Relaxed structures from a DFT study of one Sc atom on free-standing pristine monolayer GaS

They can include metastable forms and reference structures, such as a clean host or a free molecule. Learned potentials proposed many of the starting structures, and made any amorphous part.

A slab (Ga32S32Sc, net moment 1 μB), relaxed in r2SCAN+rVV10:
65
Lattice="14.3082 0 0 -7.1541 12.3913 0 0 0 19" pbc="T T F"
S 1.814 1.06 6.391
S 12.507 1.062 6.414
S 0.002 4.186 6.394
S 3.582 4.152 6.444
S 10.728 4.153 6.44
S -1.786 7.25 6.447
S 5.35 7.231 6.398
S 8.964 7.231 6.396
S 1.793 7.253 6.445
S -3.565 10.338 6.434
S 0.005 10.346 6.437
S 3.576 10.342 6.439
S 7.158 10.376 6.36
S 5.373 1.052 6.452
S 8.94 1.053 6.453
S 7.154 4.146 6.473
Ga 0.015 2.109 7.413
Ga 7.158 8.28 7.428
Ga -5.368 11.385 7.445
Ga 3.579 2.094 7.512
Ga 7.155 2.083 7.538
Ga 10.73 2.099 7.506
Ga -1.793 5.177 7.503
Ga 1.797 5.181 7.503
Ga 5.385 5.203 7.548
Ga 8.923 5.203 7.546
Ga -3.59 8.268 7.507
Ga 0.004 8.281 7.513
Ga 3.596 8.269 7.51
Ga -1.781 11.377 7.512
Ga 1.79 11.377 7.515
Ga 5.382 11.38 7.455
Ga 7.155 7.635 9.732
Ga 0.013 2.145 9.844
Ga -1.801 5.176 9.945
Ga 1.803 5.179 9.946
Ga 0.003 8.273 9.947
Ga -5.367 11.332 9.881
Ga 5.378 11.313 9.891
Ga -1.782 11.37 9.948
Ga 3.587 2.085 9.963
Ga 7.145 2.072 9.976
Ga 10.681 2.11 9.951
Ga 5.382 5.171 9.975
Ga 8.916 5.181 9.973
Ga -3.594 8.259 9.95
Ga 3.595 8.261 9.954
Ga 1.792 11.367 9.951
S 7.17 10.273 10.945
S 1.702 1.014 11.004
S 5.353 1.033 11.04
S 8.944 1.035 11.042
S 12.578 1.04 10.956
S 0.003 4.148 11.008
S -1.786 7.244 11.015
S 1.79 7.245 11.019
S -3.589 10.347 11.002
S 0.004 10.338 11.029
S 3.599 10.347 11.017
S 3.551 4.12 11.05
S 7.153 4.117 11.064
S 10.752 4.129 11.054
S 5.323 7.22 11.09
S 8.987 7.225 11.093
Sc 6.969 12.135 12.64

A slab (Ga32S32Sc, net moment 1 μB), relaxed in r2SCAN+rVV10:
65
Lattice="14.3082 0 0 -7.1541 12.3913 0 0 0 19" pbc="T T F"
S 3.452 10.296 6.738
S 7.276 10.297 6.735
S 12.519 1.17 6.763
S 5.364 1.072 6.967
S 0.004 4.144 7.024
S 10.724 4.144 7.024
S 3.59 4.161 6.996
S 7.138 4.161 6.996
S -1.79 7.238 6.972
S -3.577 10.342 7.033
S -0.002 10.342 7.036
S 1.784 1.045 7.057
S 8.944 1.044 7.059
S 1.795 7.25 7.059
S 5.363 7.291 7.128
S 8.932 7.25 7.06
Ga 5.365 11.396 7.574
Ga -0.057 2.056 8.054
Ga 3.594 2.1 8.076
Ga 7.134 2.1 8.076
Ga 10.787 2.056 8.054
Ga -1.79 5.191 8.077
Ga 1.801 5.171 8.085
Ga 5.364 5.179 8.111
Ga 8.926 5.171 8.085
Ga -3.556 8.261 8.085
Ga -0.024 8.261 8.086
Ga 3.568 8.396 8.101
Ga 7.158 8.397 8.099
Ga -5.421 11.334 8.054
Ga 1.842 11.333 8.058
Ga -1.791 11.41 8.055
Ga 5.362 10.564 9.785
Ga -0.04 2.049 10.512
Ga 10.769 2.048 10.513
Ga 3.599 2.098 10.513
Ga 7.129 2.098 10.514
Ga -1.79 5.179 10.516
Ga 1.792 5.157 10.504
Ga 5.364 5.163 10.547
Ga 8.936 5.157 10.505
Ga -3.554 8.248 10.519
Ga -0.025 8.247 10.52
Ga -5.367 11.339 10.536
Ga 1.788 11.338 10.54
Ga -1.791 11.406 10.467
Ga 3.581 8.372 10.584
Ga 7.148 8.368 10.581
S 1.787 1.043 11.541
S 8.941 1.044 11.542
S -3.524 10.348 11.539
S -0.058 10.348 11.539
S 5.364 1.051 11.601
S 0.008 4.129 11.558
S 3.572 4.141 11.617
S 7.156 4.141 11.617
S 10.72 4.129 11.558
S -1.79 7.222 11.627
S 1.763 7.196 11.563
S 8.966 7.198 11.561
S 5.364 7.257 11.586
S 12.519 1.249 11.816
S 3.155 10.172 12.032
S 7.567 10.174 12.023
Sc 5.361 11.223 12.265

A slab (Ga32S32Sc, net moment 1 μB), relaxed in r2SCAN+rVV10:
65
Lattice="14.3082 0 0 -7.1541 12.3913 0 0 0 19" pbc="T T F"
S 1.843 0.999 6.323
S 12.519 1.002 6.327
S 0.024 4.148 6.323
S 3.607 4.117 6.329
S 10.751 4.118 6.327
S 7.18 10.304 6.327
S 5.399 1.013 6.359
S 8.962 1.011 6.358
S 7.179 4.113 6.363
S -1.762 7.221 6.356
S 1.815 7.221 6.36
S 5.389 7.213 6.364
S 8.971 7.214 6.362
S -3.544 10.306 6.356
S 0.025 10.31 6.365
S 3.594 10.308 6.358
Ga 0.029 2.051 7.273
Ga 7.182 2.049 7.439
Ga 3.614 2.059 7.42
Ga 10.743 2.062 7.421
Ga 5.385 5.144 7.429
Ga 8.974 5.144 7.429
Ga -1.781 5.154 7.418
Ga 1.829 5.152 7.42
Ga -3.55 8.246 7.437
Ga 0.024 8.245 7.434
Ga 3.604 8.247 7.439
Ga 7.181 8.251 7.429
Ga -5.344 11.325 7.418
Ga -1.764 11.342 7.434
Ga 1.813 11.343 7.435
Ga 5.395 11.325 7.422
Ga 0.024 2.048 9.683
Ga 7.181 2.05 9.876
Ga 3.618 2.061 9.866
Ga 10.746 2.056 9.865
Ga 5.389 5.146 9.87
Ga 8.974 5.144 9.869
Ga -1.782 5.154 9.863
Ga 1.83 5.155 9.866
Ga -3.553 8.244 9.875
Ga 0.023 8.238 9.87
Ga 3.603 8.246 9.876
Ga 7.179 8.251 9.869
Ga -5.343 11.323 9.864
Ga -1.77 11.345 9.87
Ga 1.82 11.347 9.871
Ga 5.391 11.331 9.866
S 5.384 1.021 10.947
S 8.975 1.021 10.947
S 1.745 1.058 10.947
S 0.026 4.033 10.947
S 7.18 4.115 10.943
S -1.764 7.204 10.947
S 1.814 7.205 10.947
S 5.391 7.213 10.943
S 8.966 7.212 10.942
S -3.559 10.313 10.947
S 0.026 10.31 10.941
S 3.609 10.315 10.947
S 12.625 1.063 10.96
S 3.603 4.116 10.962
S 10.758 4.113 10.96
S 7.179 10.312 10.96
Sc 0.042 2.056 12.677

A slab (Ga32S32Sc, net moment 1 μB), relaxed in r2SCAN+rVV10:
65
Lattice="14.3082 0 0 -7.1541 12.3913 0 0 0 19" pbc="T T F"
S 3.47 10.246 6.593
S 7.259 10.244 6.59
S 12.516 1.011 6.807
S 3.567 4.081 6.803
S 7.158 4.082 6.802
S -1.79 7.193 6.814
S 1.747 7.173 6.771
S 5.363 7.174 6.755
S 8.982 7.173 6.768
S -3.569 10.319 6.832
S -0.009 10.32 6.833
S 1.73 1.036 6.949
S 5.362 1.021 6.855
S 8.995 1.036 6.949
S -0.024 4.054 6.954
S 10.751 4.054 6.954
Ga 5.366 11.166 7.546
Ga 3.555 8.236 7.774
Ga 7.173 8.234 7.773
Ga 3.574 2.051 7.943
Ga 7.15 2.052 7.942
Ga 1.804 5.136 7.894
Ga 5.363 5.117 7.858
Ga 8.923 5.136 7.891
Ga -3.573 8.235 7.877
Ga -0.007 8.235 7.878
Ga -5.4 11.304 7.876
Ga -1.79 11.35 7.918
Ga 1.82 11.306 7.878
Ga -1.79 5.166 7.971
Ga -0.094 1.99 8.064
Ga 10.819 1.99 8.063
Ga 5.378 11.52 9.9
Ga 3.605 8.257 10.22
Ga 7.125 8.25 10.219
Ga 5.362 5.11 10.3
Ga 1.832 5.206 10.314
Ga 8.892 5.208 10.311
Ga -3.582 8.267 10.318
Ga 0.003 8.268 10.319
Ga -5.381 11.346 10.33
Ga -1.788 11.366 10.35
Ga 1.804 11.35 10.332
Ga 3.567 2.057 10.38
Ga 7.157 2.059 10.378
Ga -1.789 5.216 10.4
Ga -0.122 2.062 10.556
Ga 10.837 2.077 10.555
S 5.363 7.209 11.308
S 1.759 0.997 11.447
S 5.363 1.027 11.447
S 8.963 1.002 11.447
S 3.581 4.133 11.424
S 7.144 4.135 11.423
S 0.071 4.251 11.421
S 10.653 4.259 11.421
S -1.789 7.289 11.437
S 1.831 7.277 11.359
S 8.899 7.275 11.359
S -3.587 10.331 11.396
S 0.011 10.333 11.398
S 3.61 10.294 11.354
S 7.127 10.283 11.355
S 12.508 1.823 12.173
Sc 5.375 11.791 12.41

A slab (Ga32S32Sc, net moment 1 μB), relaxed in r2SCAN+rVV10:
65
Lattice="14.3082 0 0 -7.1541 12.3913 0 0 0 19" pbc="T T F"
S -0.009 4.422 6.919
S 10.681 4.272 7.042
S 1.716 7.247 7.013
S 5.341 1.044 7.131
S 8.947 1.026 7.067
S 3.525 4.104 7.135
S 7.165 4.104 7.137
S 5.337 7.108 7.122
S -1.847 7.333 7.138
S 3.549 10.252 7.056
S 12.555 1.276 7.176
S 8.849 7.306 7.161
S -3.534 10.337 7.17
S 0.02 10.371 7.155
S 1.712 1.013 7.276
S 7.195 10.435 7.273
Ga 0.018 2.514 8.016
Ga 10.672 2.197 8.085
Ga -1.841 5.26 8.14
Ga 3.522 8.17 8.148
Ga 7.177 2.039 8.188
Ga 3.564 2.07 8.236
Ga 5.351 5.087 8.197
Ga 8.909 5.239 8.194
Ga 1.782 5.262 8.169
Ga -3.658 8.257 8.249
Ga 0.005 8.293 8.188
Ga -1.741 11.395 8.236
Ga 1.885 11.361 8.173
Ga -5.231 11.236 8.324
Ga 6.981 8.256 8.353
Ga 5.237 10.158 8.671
Sc 13.817 0.073 8.948
Ga 10.66 2.158 10.492
Ga 0.122 2.361 10.534
Ga 7.183 2.043 10.635
Ga 5.369 5.114 10.632
Ga -1.799 5.209 10.6
Ga 1.797 5.239 10.629
Ga 8.968 5.167 10.642
Ga 3.594 8.227 10.592
Ga 0.044 8.272 10.63
Ga 1.877 11.372 10.619
Ga 3.613 2.056 10.656
Ga -3.594 8.248 10.692
Ga -1.753 11.379 10.666
Ga 7.227 8.154 10.769
Ga -5.409 11.26 10.821
Ga 5.514 11.038 10.919
S 12.6 1.06 11.204
S 1.73 1.068 11.64
S 9.011 1.046 11.694
S 3.547 4.123 11.703
S 7.176 4.105 11.702
S 10.768 4.133 11.696
S 5.341 7.164 11.712
S -1.762 7.254 11.696
S 0.057 10.349 11.687
S 5.391 1.04 11.754
S -0.004 4.248 11.752
S 9.033 7.14 11.849
S 1.78 7.239 11.761
S -3.524 10.33 11.768
S 3.559 10.252 11.814
S 7.298 10.114 12.081

A slab (Ga32S32Sc, net moment 1 μB), relaxed in r2SCAN+rVV10:
65
Lattice="14.3082 0 0 -7.1541 12.3913 0 0 0 19" pbc="T T F"
S 7.301 10.174 6.998
S 3.473 10.21 7.05
S 5.372 1.057 7.219
S 3.57 4.138 7.239
S 7.164 4.135 7.245
S 0.001 4.205 7.227
S 10.731 4.198 7.242
S 1.761 7.219 7.209
S 8.979 7.204 7.201
S 1.783 1.075 7.261
S 8.955 1.068 7.294
S 12.518 1.17 7.26
S 5.361 7.213 7.272
S -1.784 7.265 7.251
S -3.57 10.361 7.259
S 0.023 10.366 7.282
Ga 5.411 10.933 7.989
Ga 3.599 2.079 8.318
Ga 7.136 2.08 8.332
Ga 0.068 2.2 8.337
Ga 5.366 5.141 8.322
Ga -1.787 5.209 8.34
Ga 1.794 5.194 8.318
Ga 8.939 5.189 8.326
Ga 3.543 8.233 8.314
Ga 7.197 8.219 8.293
Ga -3.586 8.279 8.31
Ga 0.013 8.282 8.321
Ga -5.422 11.362 8.272
Ga -1.781 11.399 8.322
Ga 1.866 11.366 8.326
Ga 10.679 2.189 8.351
Sc 12.545 0.551 9.689
Ga 5.284 10.463 10.555
Ga 7.176 8.242 10.738
Ga -3.6 8.297 10.748
Ga -5.462 11.378 10.721
Ga -1.797 11.403 10.749
Ga 3.593 2.082 10.755
Ga 7.141 2.079 10.769
Ga 5.365 5.137 10.754
Ga -1.792 5.233 10.788
Ga 1.797 5.209 10.756
Ga 8.924 5.214 10.764
Ga 3.535 8.223 10.762
Ga 0.008 8.294 10.759
Ga 1.871 11.361 10.776
Ga 0.055 2.248 10.89
Ga 10.692 2.225 10.9
S 1.801 1.056 11.815
S 8.933 1.056 11.836
S 3.566 4.139 11.831
S 7.159 4.14 11.84
S 5.367 7.201 11.793
S -1.8 7.305 11.833
S -3.618 10.382 11.771
S 0.002 10.374 11.793
S 5.362 1.057 11.855
S 0.023 4.281 11.908
S 10.702 4.274 11.903
S 1.758 7.228 11.863
S 8.951 7.247 11.853
S 7.182 10.266 11.886
S 12.531 1.296 12.002
S 3.476 10.211 11.983

A slab (Ga32S32Sc, net moment 1 μB), relaxed in r2SCAN+rVV10:
65
Lattice="14.3082 0 0 -7.1541 12.3913 0 0 0 19" pbc="T T F"
S 3.302 10.171 7.04
S 12.515 1.323 7.105
S 7.398 10.183 7.106
S 10.722 4.195 7.248
S 1.765 7.183 7.24
S 8.99 7.193 7.249
S -0.054 10.333 7.238
S 1.783 1.033 7.283
S 5.356 1.036 7.279
S 8.94 1.069 7.289
S 3.572 4.127 7.279
S 7.167 4.142 7.285
S 0.021 4.173 7.295
S -1.775 7.24 7.291
S 5.392 7.213 7.29
S -3.534 10.328 7.294
Sc 5.319 11.337 7.683
Ga 0.007 2.108 8.34
Ga 3.56 8.229 8.302
Ga 0.022 8.278 8.332
Ga -5.328 11.348 8.34
Ga 1.749 11.366 8.302
Ga 3.575 2.068 8.357
Ga 7.131 2.082 8.353
Ga 10.713 2.137 8.355
Ga 5.365 5.141 8.353
Ga -1.796 5.177 8.354
Ga 1.798 5.177 8.371
Ga 8.962 5.177 8.36
Ga 7.203 8.214 8.355
Ga -3.571 8.253 8.354
Ga -1.775 11.365 8.369
Ga 5.721 10.15 10.114
Ga 4.488 12.274 10.113
Ga 3.584 8.25 10.733
Ga 1.777 11.375 10.733
Ga -0.037 2.087 10.781
Ga 3.548 2.052 10.797
Ga 7.116 2.081 10.788
Ga 10.668 2.278 10.831
Ga 5.357 5.128 10.789
Ga -1.773 5.199 10.8
Ga 1.806 5.183 10.805
Ga 8.958 5.175 10.806
Ga 7.303 8.105 10.831
Ga -3.541 8.262 10.8
Ga 0.048 8.292 10.778
Ga -5.368 11.321 10.781
Ga -1.766 11.369 10.803
S 3.667 10.383 11.713
S 1.74 1.008 11.836
S 8.924 1.067 11.822
S 5.383 7.2 11.824
S 5.344 1.04 11.878
S 12.45 1.162 11.866
S 3.57 4.113 11.879
S 7.158 4.136 11.871
S 0.013 4.152 11.861
S -1.733 7.264 11.86
S 1.817 7.25 11.877
S 7.23 10.206 11.868
S -3.554 10.331 11.86
S 0.029 10.346 11.878
S 10.736 4.253 11.96
S 9.049 7.176 11.959

A slab (Ga32S32Sc, net moment 1 μB), relaxed in r2SCAN+rVV10:
65
Lattice="14.3082 0 0 -7.1541 12.3913 0 0 0 19" pbc="T T F"
S 5.37 6.991 6.54
S 3.335 10.377 6.665
S 7.39 10.375 6.674
S 5.364 1.067 7.17
S 12.518 1.193 7.204
S 0.011 4.199 7.207
S 10.717 4.2 7.205
S -1.791 7.278 7.212
S 1.783 7.253 7.224
S 8.941 7.256 7.238
S -3.558 10.383 7.235
S -0.022 10.383 7.238
S 1.778 1.068 7.26
S 8.951 1.067 7.263
S 3.583 4.157 7.268
S 7.146 4.156 7.268
Ga 3.779 8.318 7.664
Ga 6.945 8.321 7.678
Sc 5.36 11.182 7.828
Ga 5.365 5.319 8.238
Ga -5.435 11.337 8.232
Ga 1.858 11.335 8.232
Ga -0.008 2.143 8.311
Ga 3.599 2.075 8.295
Ga 7.129 2.075 8.295
Ga 10.736 2.144 8.311
Ga -1.791 5.209 8.287
Ga 1.79 5.194 8.303
Ga 8.939 5.19 8.306
Ga -3.574 8.32 8.289
Ga -0.004 8.317 8.287
Ga -1.791 11.432 8.303
Ga 5.349 8.917 9.464
Ga -0.032 2.128 10.741
Ga 3.595 2.067 10.715
Ga 7.133 2.067 10.715
Ga 10.761 2.128 10.741
Ga -1.79 5.212 10.734
Ga 1.794 5.192 10.721
Ga 8.936 5.187 10.722
Ga -3.582 8.322 10.712
Ga 0.005 8.321 10.711
Ga -5.471 11.327 10.727
Ga 1.893 11.326 10.729
Ga 5.359 11.327 10.737
Ga -1.791 11.427 10.728
Ga 5.364 5.308 10.789
Ga 3.822 8.334 11.3
Ga 6.906 8.327 11.281
S 1.777 1.044 11.731
S 8.951 1.045 11.729
S 5.364 1.066 11.846
S 12.519 1.109 11.824
S 3.581 4.145 11.755
S 7.147 4.144 11.756
S 0.006 4.2 11.82
S 10.724 4.199 11.823
S -1.789 7.289 11.793
S 1.819 7.283 11.759
S 8.91 7.282 11.751
S -3.596 10.381 11.761
S 0.015 10.38 11.758
S 3.555 10.481 12.113
S 7.169 10.473 12.098
S 5.368 7.001 12.46

A slab (Ga32S32Sc, net moment 1 μB), relaxed in r2SCAN+rVV10:
65
Lattice="14.3082 0 0 -7.1541 12.3913 0 0 0 19" pbc="T T F"
S 3.385 10.763 5.922
S 8.904 1.274 7.551
Sc 4.983 11.063 7.637
Ga 2.089 11.365 7.629
S 12.533 1.136 7.706
S 7.334 10.229 7.72
S 0.025 10.319 7.701
S 1.824 1.064 7.772
S 5.379 1.067 7.812
S 0.063 4.178 7.842
S 10.769 4.191 7.826
S 8.995 7.223 7.814
S -3.476 10.349 7.836
S 3.603 4.183 7.862
S 7.144 4.208 7.869
S -1.692 7.267 7.863
S 1.928 7.329 8.023
S 5.31 7.357 8.014
Ga 0.015 2.059 8.845
Ga 10.716 2.063 8.79
Ga -5.313 11.389 8.83
Ga 3.591 2.093 8.891
Ga 7.179 2.086 8.862
Ga -1.74 5.188 8.904
Ga 8.985 5.191 8.911
Ga -3.524 8.27 8.887
Ga 7.243 8.265 8.929
Ga -1.675 11.399 8.88
Ga 1.825 5.192 8.969
Ga 5.366 5.207 8.973
Ga 0.078 8.341 8.956
Ga 3.612 8.357 9.257
Ga 3.301 10.843 9.774
Ga -0.002 2.02 11.281
Ga 7.204 2.011 11.308
Ga 10.715 2.012 11.251
Ga 3.588 2.061 11.331
Ga -1.764 5.142 11.333
Ga 8.974 5.159 11.342
Ga -3.552 8.244 11.323
Ga -5.364 11.368 11.258
Ga -1.724 11.356 11.324
Ga 1.798 5.128 11.401
Ga 5.393 5.136 11.403
Ga 7.209 8.236 11.362
Ga 0.015 8.279 11.404
Ga 5.128 11.227 11.47
Ga 3.606 8.256 11.785
Ga 1.956 11.19 11.751
S 12.499 0.991 12.33
S -3.566 10.339 12.34
S 7.129 10.348 12.306
S 1.791 1.013 12.373
S 5.39 1.028 12.384
S 8.975 1.018 12.45
S -0.005 4.062 12.41
S 7.203 4.074 12.399
S 10.754 4.077 12.361
S -1.78 7.208 12.418
S 8.994 7.22 12.443
S 3.597 4.098 12.461
S 5.497 7.158 12.545
S -0.024 10.306 12.541
S 1.723 7.157 12.552
S 3.66 10.185 13.078

A slab (Ga32S32Sc, net moment 1 μB), relaxed in r2SCAN+rVV10:
65
Lattice="14.3082 0 0 -7.1541 12.3913 0 0 0 19" pbc="T T F"
S 1.841 1.01 6.359
S 12.494 1.047 6.442
S 3.596 4.122 6.449
S -0.002 4.17 6.371
S 1.795 7.224 6.442
S 5.383 7.215 6.449
S 3.541 10.307 6.371
S 7.2 10.291 6.359
S 5.414 1.026 6.468
S 7.178 4.116 6.464
S -1.784 7.212 6.451
S 8.972 7.189 6.468
S -3.541 10.305 6.456
S 0.016 10.33 6.451
S 9.05 1.067 6.691
S 10.755 4.019 6.691
Ga 0.041 2.08 7.377
Ga 5.373 11.315 7.377
Ga -5.352 11.35 7.449
Ga 3.591 2.045 7.486
Ga 5.389 5.149 7.528
Ga 1.782 5.151 7.494
Ga -3.557 8.238 7.537
Ga 0.004 8.258 7.518
Ga 3.584 8.272 7.494
Ga 7.179 8.258 7.486
Ga -1.759 11.352 7.537
Ga 7.171 2.079 7.591
Ga 8.938 5.141 7.591
Ga -1.75 5.166 7.568
Ga 1.805 11.323 7.568
Ga 10.88 1.979 7.914
Ga -0.155 2.02 9.782
Ga 5.326 11.516 9.782
Ga 3.608 2.092 9.932
Ga 1.758 5.142 9.931
Ga 7.147 8.22 9.932
Ga 3.58 8.297 9.93
Ga -5.318 11.331 9.891
Ga 7.143 2.082 10.013
Ga -1.776 5.174 10.001
Ga 5.377 5.156 9.97
Ga 8.922 5.164 10.014
Ga -3.564 8.239 9.977
Ga -0.003 8.262 9.96
Ga 1.785 11.342 10.001
Ga -1.763 11.358 9.977
Ga 10.96 1.933 10.523
S 1.767 1.009 10.992
S 0.003 4.059 10.998
S 3.561 4.13 11.019
S 1.8 7.222 10.999
S 5.358 7.242 11.019
S -3.574 10.324 11.024
S 3.64 10.359 10.998
S 7.163 10.356 10.992
S 5.33 1.031 11.058
S 8.852 0.987 11.092
S 7.133 4.142 11.102
S 10.726 4.231 11.092
S -1.771 7.242 11.068
S 8.926 7.259 11.058
S -0.003 10.303 11.068
Sc 13.67 0.368 11.883
S 11.778 1.46 12.641

A slab (Ga32S32Sc, net moment 1 μB), relaxed in r2SCAN+rVV10:
65
Lattice="14.3082 0 0 -7.1541 12.3913 0 0 0 19" pbc="T T F"
S 7.31 10.218 6.672
S 3.516 10.277 6.844
S 12.499 1.096 6.868
S 5.362 1.038 7.025
S 3.57 4.11 6.998
S 7.145 4.106 6.995
S -1.769 7.219 6.993
S 1.796 7.228 7.045
S 5.348 7.216 7.025
S 8.98 7.186 6.975
S -3.54 10.321 7.003
S 1.741 1.042 7.1
S -0.007 4.125 7.074
S 10.745 4.083 7.119
S 0.033 10.338 7.066
S 8.978 1.032 7.15
Ga 5.461 11.254 7.63
Ga 7.188 8.28 7.964
Ga -5.41 11.305 8.009
Ga 3.571 2.066 8.111
Ga 7.137 2.069 8.123
Ga 5.357 5.133 8.075
Ga 8.921 5.143 8.078
Ga -1.779 5.186 8.134
Ga 1.802 5.152 8.099
Ga -3.552 8.247 8.059
Ga -0.005 8.253 8.104
Ga 3.578 8.308 8.081
Ga 1.861 11.321 8.128
Ga -1.78 11.369 8.096
Ga -0.095 2.038 8.154
Ga 10.819 2.009 8.196
Ga 5.936 11.794 9.874
Ga 7.145 8.231 10.421
Ga 3.564 2.083 10.549
Ga 5.34 5.133 10.515
Ga 1.777 5.154 10.519
Ga 8.889 5.19 10.494
Ga -3.563 8.252 10.499
Ga -0.015 8.264 10.541
Ga 3.565 8.311 10.542
Ga -5.351 11.352 10.468
Ga -1.796 11.376 10.522
Ga -0.18 1.874 10.642
Ga 7.121 2.083 10.558
Ga -1.773 5.19 10.566
Ga 1.816 11.342 10.583
Ga 10.784 2.102 10.69
S 5.371 7.236 11.532
S 8.917 7.248 11.542
S 1.774 0.994 11.583
S 5.344 1.035 11.629
S 8.924 1.039 11.616
S 0.021 4.142 11.574
S 3.564 4.138 11.625
S 7.131 4.15 11.62
S 10.659 4.242 11.593
S 1.789 7.221 11.577
S -1.798 7.256 11.635
S 7.257 10.222 11.626
S -3.573 10.321 11.564
S -0.031 10.343 11.594
S 3.36 10.209 11.889
S 12.414 1.664 12.311
Sc 5.33 11.619 12.328

A slab (Ga32S32Sc, net moment 1 μB), relaxed in r2SCAN+rVV10:
65
Lattice="14.3082 0 0 -7.1541 12.3913 0 0 0 19" pbc="T T F"
S 3.423 10.211 6.674
S 7.223 10.269 6.844
S 12.544 1.085 6.877
S 5.374 1.032 7.031
S 3.589 4.1 7
S 7.164 4.104 7.005
S -1.806 7.212 6.999
S 1.753 7.179 6.979
S 5.385 7.21 7.028
S 8.94 7.22 7.049
S -0.033 10.316 7.009
S 8.994 1.036 7.109
S -0.012 4.077 7.121
S 10.741 4.115 7.082
S -3.605 10.332 7.069
S 1.758 1.027 7.151
Ga 5.277 11.239 7.635
Ga 3.546 8.275 7.967
Ga 1.838 11.297 8.017
Ga 3.598 2.064 8.128
Ga 7.163 2.061 8.119
Ga 1.812 5.136 8.082
Ga 5.377 5.128 8.08
Ga 8.933 5.145 8.105
Ga -1.795 5.179 8.139
Ga -3.57 8.248 8.108
Ga -0.022 8.241 8.064
Ga 7.157 8.301 8.083
Ga -5.433 11.316 8.13
Ga -1.794 11.363 8.101
Ga -0.083 2.003 8.198
Ga 10.831 2.027 8.163
Ga 4.775 11.788 9.872
Ga 3.586 8.227 10.425
Ga 5.392 5.13 10.519
Ga 1.842 5.183 10.498
Ga 8.953 5.152 10.525
Ga -0.013 8.249 10.504
Ga -3.561 8.259 10.546
Ga 7.167 8.306 10.543
Ga 1.78 11.348 10.477
Ga -1.781 11.371 10.527
Ga 3.611 2.079 10.562
Ga 7.167 2.078 10.557
Ga -1.802 5.187 10.571
Ga -5.39 11.339 10.585
Ga 10.905 1.886 10.652
Ga -0.05 2.098 10.691
S 1.815 7.241 11.545
S 5.361 7.232 11.536
S 1.808 1.034 11.62
S 5.387 1.03 11.635
S 8.958 0.991 11.592
S 3.601 4.145 11.624
S 7.168 4.134 11.631
S 10.71 4.145 11.586
S 0.072 4.235 11.598
S 8.942 7.219 11.582
S -1.777 7.252 11.639
S 3.465 10.208 11.646
S -3.546 10.338 11.598
S -0.004 10.317 11.569
S 7.368 10.208 11.885
S 12.622 1.655 12.305
Sc 5.395 11.609 12.326

A slab (Ga32S32Sc, net moment 1 μB), relaxed in r2SCAN+rVV10:
65
Lattice="14.3082 0 0 -7.1541 12.3913 0 0 0 19" pbc="T T F"
S 1.56 7.088 6.883
S 5.371 7.247 7.042
S -3.381 10.306 7.025
S 7.416 10.34 7.011
S 1.831 1.115 7.131
S 5.42 1.064 7.142
S -0.035 4.099 7.141
S 7.202 4.122 7.128
S 3.599 4.176 7.109
S -1.819 7.195 7.117
S 8.983 7.191 7.062
S 3.386 10.129 7.109
S 10.746 4.063 7.19
S 0.024 10.347 7.163
S 9.024 0.989 7.287
S 12.563 0.948 7.37
Ga -5.082 11.364 8.019
Ga 3.345 7.932 8.071
Ga 7.181 8.306 8.086
Ga 3.64 2.129 8.197
Ga 7.206 2.082 8.243
Ga -1.815 5.152 8.23
Ga 1.76 5.167 8.155
Ga 5.412 5.209 8.156
Ga 8.974 5.171 8.206
Ga -3.585 8.25 8.158
Ga -0.025 8.24 8.151
Ga -1.716 11.394 8.219
Ga 0.012 2.136 8.264
Ga 1.811 11.286 8.319
Ga 10.797 2.035 8.372
Sc 6.585 11.727 8.897
Ga 4.713 10.028 8.975
Ga 7.159 8.326 10.504
Ga -5.212 11.485 10.54
Ga 3.625 2.162 10.632
Ga 5.395 5.244 10.592
Ga 1.809 5.261 10.591
Ga 8.939 5.252 10.65
Ga -3.588 8.305 10.6
Ga 0.009 8.293 10.603
Ga 3.621 8.348 10.606
Ga -1.781 11.421 10.65
Ga 7.172 2.13 10.676
Ga -1.798 5.211 10.668
Ga -0.002 2.132 10.76
Ga 10.737 2.189 10.805
Ga 1.765 11.354 10.79
Ga 4.897 11.644 10.995
S 7.117 10.533 11.331
S 1.857 1.094 11.713
S 5.373 1.092 11.732
S 0.039 4.232 11.724
S 3.597 4.233 11.672
S 7.154 4.208 11.719
S -1.792 7.293 11.683
S 1.802 7.3 11.685
S 5.409 7.317 11.652
S 8.927 7.337 11.692
S -3.583 10.373 11.691
S 8.924 1.085 11.787
S 10.706 4.274 11.803
S -0.075 10.327 11.751
S 12.517 1.298 12.041
S 3.389 10.335 12.117
